Relaxed crystal structures

Mn3Ni2RhP3 (Amm2), relaxed in r2SCAN:
{"group": "Amm2", "cell": {"a": 3.516, "b": 10.459, "c": 6.091}, "sites": [["Mn", "2a", 0, 0, 0], ["Mn", "4d", 0, 0.2079, 0.4068], ["Ni", "4e", 0.5, 0.133, 0.7322], ["Rh", "2b", 0.5, 0, 0.3599], ["P", "2a", 0, 0, 0.6209], ["P", "4e", 0.5, 0.1648, 0.0983]]}

BaMnRuP2 (P4/nmm), relaxed in r2SCAN:
{"group": "P4/nmm", "origin": 2, "cell": {"a": 4.031, "c": 12.683}, "sites": [["Ba", "2c", 0.25, 0.25, 0.7432], ["Mn", "2a", 0.75, 0.25, 0], ["Ru", "2b", 0.75, 0.25, 0.5], ["P", "2c", 0.25, 0.25, 0.1076], ["P", "2c", 0.25, 0.25, 0.4102]]}
